Relaxed structures from a DFT study of Fe on Zn's site at the coherent twin boundary on (111) in ZnTe (F-43m)

They can include metastable forms and reference structures, such as a clean host or a free molecule. Learned potentials proposed many of the starting structures, and made any amorphous part.

A guest at one site (FeTe120Zn119, charge +1, net moment 5 μB), relaxed in r2SCAN:
240
Lattice="12.9704 -7.4884 0 0 14.9769 0 0 0 35.3345" pbc="T T T"
Te 6.484 -3.738 2.628
Te 10.815 -3.746 2.628
Te 4.323 0.028 2.642
Te 8.654 -0.004 2.623
Te 2.186 3.73 2.642
Te 6.461 3.73 2.642
Te 10.803 3.743 2.628
Te 0.005 7.485 2.628
Te 4.324 7.496 2.623
Te 8.643 7.484 2.628
Te 12.964 7.485 2.623
Te 2.163 11.238 2.628
Zn 8.647 -4.992 3.523
Zn 12.947 -5.016 3.533
Zn 6.517 -1.256 3.532
Zn 10.817 -1.253 3.524
Fe 4.323 2.496 3.519
Zn 8.67 2.473 3.533
Zn 10.801 6.236 3.524
Zn 2.171 6.272 3.532
Zn 6.477 6.272 3.533
Zn 0 9.985 3.523
Zn 4.324 9.994 3.524
Zn 2.13 13.72 3.533
Te 4.324 2.497 6.133
Te 8.648 -4.992 6.163
Te 12.967 -4.987 6.166
Te 6.483 -1.254 6.165
Te 10.807 -1.247 6.163
Te 8.651 2.502 6.166
Te 2.155 6.241 6.166
Te 6.492 6.241 6.166
Te 10.811 6.242 6.163
Te 0.001 9.985 6.163
Te 4.324 9.982 6.163
Te 2.165 13.723 6.166
Zn 8.653 -2.499 7.064
Zn 12.962 -2.491 7.068
Zn 2.131 1.23 7.061
Zn 6.518 1.23 7.061
Zn 10.816 1.245 7.064
Zn 4.324 5.029 7.061
Zn 8.656 4.997 7.067
Zn 12.965 4.989 7.064
Zn 2.162 8.744 7.064
Zn 6.486 8.744 7.064
Zn 10.803 8.733 7.064
Zn 4.324 12.471 7.067
Te 10.809 -6.24 9.709
Te 8.646 -2.496 9.709
Te 12.968 -2.495 9.711
Te 10.808 1.248 9.709
Te 2.166 1.25 9.702
Te 6.481 1.251 9.702
Te 4.324 4.988 9.702
Te 8.649 4.994 9.711
Te 2.162 8.736 9.709
Te 6.486 8.736 9.709
Te 0.001 12.481 9.709
Te 4.324 12.478 9.711
Zn 8.647 -4.992 10.604
Zn 12.969 -4.991 10.6
Zn 6.485 -1.25 10.6
Zn 10.806 -1.246 10.605
Zn 4.323 2.496 10.606
Zn 8.649 2.498 10.6
Zn 2.16 6.241 10.6
Zn 6.488 6.241 10.6
Zn 10.812 6.242 10.605
Zn 0 9.985 10.604
Zn 4.324 9.981 10.605
Zn 2.163 13.726 10.6
Te 8.647 -4.992 13.24
Te 2.162 -1.246 13.237
Te 6.486 -1.246 13.237
Te 10.809 -1.248 13.241
Te 0.002 2.495 13.237
Te 4.324 2.496 13.239
Te 8.645 2.495 13.237
Te 2.164 6.24 13.237
Te 6.483 6.24 13.237
Te 10.809 6.24 13.241
Te 0 9.984 13.24
Te 4.324 9.985 13.241
Zn 6.485 -3.743 14.125
Zn 10.81 -3.745 14.125
Zn 0 0 14.127
Zn 4.323 -0.001 14.126
Zn 8.647 0 14.127
Zn 2.161 3.745 14.126
Zn 6.486 3.745 14.126
Zn 10.808 3.743 14.125
Zn 0.001 7.488 14.125
Zn 4.324 7.489 14.127
Zn 8.646 7.488 14.125
Zn 2.162 11.234 14.125
Te 6.485 -3.743 16.767
Te 10.809 -3.745 16.767
Te 0 0 16.768
Te 4.323 0 16.767
Te 8.647 0 16.768
Te 2.162 3.744 16.767
Te 6.485 3.744 16.767
Te 10.808 3.744 16.767
Te 0.001 7.488 16.767
Te 4.324 7.488 16.768
Te 8.646 7.488 16.767
Te 2.162 11.233 16.767
Zn 10.808 -6.241 17.651
Zn 4.323 -2.496 17.652
Zn 8.647 -2.497 17.651
Zn 2.162 1.248 17.652
Zn 6.485 1.248 17.652
Zn 10.809 1.248 17.651
Zn 0 4.992 17.652
Zn 4.323 4.992 17.652
Zn 8.647 4.992 17.652
Zn 2.162 8.737 17.651
Zn 6.485 8.737 17.651
Zn -0.001 12.48 17.651
Te 10.808 -6.241 20.296
Te 4.323 -2.496 20.297
Te 8.647 -2.496 20.296
Te 2.162 1.248 20.297
Te 6.485 1.248 20.297
Te 10.809 1.248 20.296
Te 0 4.992 20.297
Te 4.323 4.992 20.297
Te 8.647 4.992 20.297
Te 2.162 8.737 20.296
Te 6.485 8.737 20.296
Te 0 12.48 20.296
Zn 8.647 -4.992 21.177
Zn 2.161 -1.248 21.177
Zn 6.485 -1.248 21.177
Zn 10.808 -1.248 21.177
Zn 0 2.496 21.177
Zn 4.323 2.496 21.178
Zn 8.647 2.496 21.177
Zn 2.162 6.24 21.177
Zn 6.485 6.24 21.177
Zn 10.809 6.24 21.177
Zn 0 9.984 21.177
Zn 4.323 9.984 21.177
Te 8.647 -4.992 23.825
Te 2.161 -1.248 23.826
Te 6.486 -1.248 23.825
Te 10.809 -1.248 23.825
Te 0 2.495 23.826
Te 4.323 2.496 23.826
Te 8.647 2.495 23.825
Te 2.162 6.24 23.826
Te 6.485 6.24 23.826
Te 10.809 6.24 23.825
Te 0 9.984 23.825
Te 4.323 9.984 23.825
Zn 6.485 -3.744 24.707
Zn 10.809 -3.744 24.707
Zn -0.001 0 24.709
Zn 4.323 0 24.708
Zn 8.647 0 24.709
Zn 2.161 3.744 24.708
Zn 6.485 3.744 24.708
Zn 10.808 3.744 24.707
Zn 0 7.488 24.707
Zn 4.323 7.489 24.709
Zn 8.647 7.488 24.707
Zn 2.162 11.233 24.707
Te 6.486 -3.744 27.369
Te 10.809 -3.745 27.37
Te 4.324 0 27.37
Te 8.649 -0.001 27.372
Te 2.162 3.744 27.37
Te 6.486 3.744 27.37
Te 10.808 3.744 27.369
Te 0.001 7.488 27.37
Te 4.324 7.49 27.372
Te 8.647 7.488 27.37
Te 12.969 7.487 27.372
Te 2.162 11.233 27.37
Zn 8.647 -4.992 28.247
Zn 2.162 -1.248 28.248
Zn 6.486 -1.248 28.248
Zn 0 2.496 28.248
Zn 4.324 2.496 28.246
Zn 8.647 2.496 28.248
Zn 2.162 6.241 28.248
Zn 6.485 6.241 28.248
Zn 0 9.985 28.247
Zn 10.812 -1.25 28.25
Zn 10.806 6.239 28.25
Zn 4.324 9.988 28.25
Te 8.647 -4.992 30.899
Te 12.969 -4.993 30.903
Te 10.813 -1.251 30.905
Te 6.487 -1.249 30.903
Te 4.324 2.496 30.902
Te 8.649 2.495 30.903
Te 2.162 6.242 30.903
Te 6.485 6.242 30.903
Te 10.804 6.238 30.905
Te 0 9.985 30.899
Te 4.324 9.99 30.905
Te 2.16 13.728 30.903
Zn 4.324 -2.49 31.778
Zn 8.65 -2.498 31.774
Zn 2.161 1.248 31.767
Zn 6.486 1.248 31.767
Zn 10.812 1.246 31.774
Zn 0.005 4.989 31.778
Zn 4.324 4.993 31.767
Zn 8.642 4.989 31.778
Zn 12.968 4.991 31.774
Zn 2.162 8.74 31.774
Zn 6.485 8.74 31.774
Zn 10.806 8.735 31.774
Te 4.324 -2.492 34.442
Te 8.652 -2.499 34.43
Te 2.155 1.244 34.431
Te 6.492 1.244 34.431
Te 10.814 1.245 34.43
Te 0.004 4.99 34.442
Te 4.324 5 34.431
Te 8.643 4.99 34.442
Te 12.966 4.99 34.43
Te 2.162 8.742 34.43
Te 6.485 8.742 34.43
Te 10.804 8.734 34.43
Zn 10.81 -3.751 35.309
Zn 6.491 -3.74 35.31
Zn 4.324 0.01 35.281
Zn 8.658 -0.006 35.304
Zn 2.171 3.739 35.28
Zn 6.477 3.739 35.281
Zn 10.808 3.738 35.31
Zn 0.006 7.491 35.31
Zn 4.324 7.501 35.304
Zn 8.641 7.491 35.31
Zn 12.96 7.482 35.304
Zn 2.157 11.237 35.31

A guest at one site (FeTe120Zn119, charge +1, net moment 5 μB), relaxed in r2SCAN:
240
Lattice="12.9704 -7.4884 0 0 14.9769 0 0 0 35.3345" pbc="T T T"
Zn 10.817 -3.712 0.003
Zn 4.346 -0.023 0.003
Zn 10.777 3.736 0.004
Zn 2.153 3.776 0.004
Zn 8.624 7.465 0.003
Zn 2.193 11.225 0.003
Te 6.483 -3.743 2.635
Te 10.803 -3.743 2.637
Te 0 0 2.602
Te 4.327 0.005 2.637
Te 8.647 0 2.633
Te 2.169 3.745 2.637
Te 6.488 3.746 2.634
Te 10.812 3.738 2.637
Te 0 7.486 2.634
Te 4.324 7.489 2.633
Te 8.643 7.494 2.637
Te 2.159 11.227 2.637
Zn 8.639 -4.987 3.533
Zn 2.193 -1.266 3.526
Zn 6.492 -1.251 3.529
Zn 10.808 -1.241 3.529
Zn 0 2.531 3.526
Zn 4.332 2.501 3.533
Zn 8.641 2.492 3.529
Zn 2.163 6.248 3.529
Zn 6.479 6.238 3.529
Zn 10.778 6.223 3.526
Zn 0.001 9.975 3.533
Zn 4.33 9.98 3.529
Te 8.645 -4.991 6.166
Te 2.156 -1.244 6.157
Te 6.485 -1.246 6.165
Te 10.808 -1.25 6.165
Te 0 2.489 6.157
Te 4.327 2.498 6.167
Te 8.649 2.496 6.164
Te 2.163 6.239 6.165
Te 6.486 6.243 6.165
Te 10.815 6.244 6.157
Te 0 9.981 6.166
Te 4.322 9.984 6.164
Zn 10.804 -6.237 7.059
Zn 4.324 -2.496 7.054
Zn 8.646 -2.495 7.062
Zn 6.488 1.249 7.062
Zn 10.809 1.246 7.062
Zn 2.167 1.251 7.059
Zn 0 4.993 7.054
Zn 4.326 4.994 7.062
Zn 8.647 4.992 7.054
Zn 2.162 8.734 7.062
Zn 6.484 8.738 7.062
Zn 0.001 12.475 7.059
Te 10.809 -6.241 9.705
Te 4.321 -2.495 9.702
Te 8.646 -2.496 9.708
Te 2.162 1.248 9.705
Te 6.486 1.249 9.708
Te 10.809 1.247 9.708
Te 0 4.99 9.702
Te 4.325 4.993 9.708
Te 8.649 4.994 9.702
Te 2.162 8.735 9.708
Te 6.485 8.737 9.708
Te 0 12.481 9.705
Zn 8.647 -4.992 10.598
Zn 2.162 -1.248 10.598
Zn 6.484 -1.248 10.598
Zn 10.809 -1.25 10.598
Zn 0 2.496 10.598
Zn 4.324 2.496 10.598
Zn 8.648 2.497 10.598
Zn 2.161 6.239 10.598
Zn 6.487 6.241 10.598
Zn 10.809 6.24 10.598
Zn 0 9.984 10.598
Zn 4.323 9.986 10.598
Te 8.648 -4.993 13.238
Te 2.162 -1.248 13.237
Te 6.485 -1.249 13.237
Te 10.81 -1.248 13.237
Te 0 2.496 13.237
Te 4.323 2.496 13.238
Te 8.647 2.497 13.237
Te 2.161 6.24 13.237
Te 6.486 6.24 13.237
Te 10.809 6.24 13.237
Te 0 9.985 13.238
Te 4.324 9.985 13.237
Zn 6.486 -3.745 14.122
Zn 10.809 -3.744 14.122
Zn 0 0 14.121
Zn 4.324 0 14.122
Zn 8.647 0 14.12
Zn 2.162 3.744 14.122
Zn 6.485 3.744 14.122
Zn 10.809 3.744 14.122
Zn 0 7.489 14.122
Zn 4.324 7.488 14.12
Zn 8.647 7.488 14.122
Zn 2.162 11.233 14.122
Te 6.486 -3.744 16.767
Te 10.809 -3.744 16.767
Te 0 0 16.766
Te 4.324 0 16.767
Te 8.647 0 16.765
Te 2.162 3.744 16.767
Te 6.485 3.744 16.767
Te 10.809 3.744 16.767
Te 0 7.489 16.767
Te 4.324 7.488 16.765
Te 8.647 7.488 16.767
Te 2.162 11.233 16.767
Zn 10.809 -6.241 17.647
Zn 4.324 -2.496 17.647
Zn 8.647 -2.496 17.647
Zn 2.162 1.248 17.647
Zn 6.486 1.248 17.647
Zn 10.808 1.248 17.647
Zn 0 4.992 17.647
Zn 4.324 4.993 17.647
Zn 8.647 4.992 17.647
Zn 2.162 8.736 17.647
Zn 6.485 8.736 17.647
Zn 0 12.481 17.647
Te 10.809 -6.24 20.296
Te 4.324 -2.496 20.296
Te 8.647 -2.496 20.296
Te 2.162 1.248 20.296
Te 6.485 1.248 20.296
Te 10.808 1.248 20.296
Te 0 4.992 20.296
Te 4.323 4.993 20.296
Te 8.647 4.992 20.296
Te 2.162 8.737 20.296
Te 6.485 8.736 20.296
Te 0 12.481 20.296
Zn 8.647 -4.992 21.172
Zn 2.162 -1.248 21.173
Zn 6.485 -1.249 21.174
Zn 10.809 -1.248 21.174
Zn 0 2.496 21.173
Zn 4.323 2.496 21.172
Zn 8.647 2.496 21.174
Zn 2.161 6.24 21.174
Zn 6.485 6.24 21.174
Zn 10.809 6.24 21.173
Zn 0 9.984 21.172
Zn 4.324 9.985 21.174
Te 8.648 -4.993 23.825
Te 2.162 -1.248 23.825
Te 6.485 -1.249 23.826
Te 10.81 -1.248 23.826
Te 0 2.496 23.825
Te 4.323 2.496 23.825
Te 8.646 2.497 23.826
Te 2.161 6.241 23.826
Te 6.485 6.239 23.826
Te 10.808 6.24 23.825
Te 0 9.985 23.825
Te 4.324 9.985 23.826
Zn 6.487 -3.745 24.706
Zn 10.808 -3.744 24.704
Zn 0 0 24.702
Zn 4.323 0 24.704
Zn 8.647 0 24.703
Zn 2.162 3.744 24.704
Zn 6.483 3.743 24.706
Zn 10.809 3.744 24.704
Zn 0 7.49 24.706
Zn 4.323 7.488 24.703
Zn 8.647 7.488 24.704
Zn 2.162 11.232 24.704
Te 6.49 -3.747 27.373
Te 10.809 -3.742 27.371
Te 0 0 27.37
Te 4.325 -0.001 27.371
Te 8.647 0 27.368
Te 2.162 3.746 27.371
Te 6.481 3.742 27.373
Te 10.807 3.743 27.371
Te 0 7.494 27.373
Te 4.324 7.489 27.368
Te 8.645 7.488 27.371
Te 2.164 11.232 27.371
Zn 2.163 -1.248 28.239
Zn 6.488 -1.25 28.247
Zn 10.809 -1.245 28.247
Zn 0 2.497 28.239
Zn 8.644 2.495 28.247
Zn 2.162 6.244 28.247
Zn 6.482 6.239 28.247
Zn 10.808 6.24 28.239
Zn 4.327 9.983 28.247
Zn 8.652 -4.995 28.25
Zn 4.319 2.493 28.251
Zn 0 9.991 28.25
Te 8.651 -4.994 30.912
Te 2.169 -1.252 30.901
Te 6.49 -1.251 30.901
Te 10.809 -1.243 30.901
Te 0 2.504 30.901
Te 4.32 2.494 30.912
Te 8.642 2.493 30.901
Te 2.162 6.246 30.901
Te 6.481 6.237 30.901
Te 10.801 6.236 30.901
Te 0 9.989 30.912
Te 4.328 9.982 30.901
Zn 10.817 -6.245 31.75
Zn 2.153 1.243 31.749
Zn 0 12.491 31.749
Zn 4.335 -2.503 31.775
Zn 8.653 -2.493 31.78
Zn 6.485 1.242 31.78
Zn 10.804 1.252 31.78
Zn 0 5.005 31.775
Zn 4.318 4.995 31.78
Zn 8.636 4.986 31.775
Zn 2.167 8.74 31.78
Zn 6.486 8.73 31.78
Te 10.832 -6.254 34.446
Te 4.33 -2.5 34.428
Te 8.651 -2.5 34.433
Te 2.138 1.234 34.446
Te 6.479 1.247 34.433
Te 10.81 1.254 34.433
Te 0 5 34.428
Te 4.319 4.988 34.433
Te 8.64 4.988 34.429
Te 2.16 8.742 34.433
Te 6.491 8.735 34.433
Te 0 12.508 34.445
Zn 6.493 -3.749 35.33
Fe 0 0 35.32
Zn 8.647 0 35.328
Zn 6.477 3.74 35.329
Zn 0 7.497 35.329
Zn 4.324 7.488 35.327
